Relaxed structures from a DFT study of gaseous SnH(CF3); name: hydrido(trifluoromethyl)tin

They can include metastable forms and fragments. An ion may have rearranged or come apart. Learned potentials proposed many of the starting structures.

The neutral form of SnH(CF3) (1 C, 3 F, 1 H and 1 Sn atoms, singlet), relaxed in ωB97X-D3(BJ):
6
pbc="F F F"
Sn 0.219 -0.254 1.758
H -1.448 -0.776 1.562
F 1.516 0.604 -0.876
C 0.3 0.178 -0.447
F -0.005 -0.907 -1.204
F -0.581 1.155 -0.793

The cation of SnH(CF3) (1 C, 3 F, 1 H and 1 Sn atoms, charge +1, doublet), relaxed in ωB97X-D3(BJ):
6
pbc="F F F"
Sn 0.155 -0.31 1.619
H -1.442 -0.812 2.04
F 1.522 0.646 -0.95
C 0.331 0.219 -0.62
F 0.023 -0.894 -1.267
F -0.588 1.15 -0.822

The anion of SnH(CF3) (1 C, 3 F, 1 H and 1 Sn atoms, charge -1, doublet), relaxed in ωB97X-D3(BJ):
6
pbc="F F F"
Sn 0.751 1.548 -0.665
H 0.752 1.934 1.08
F 0.555 -1.315 0.62
C -0.197 -0.482 -0.18
F -1.421 -0.438 0.452
F -0.44 -1.247 -1.306
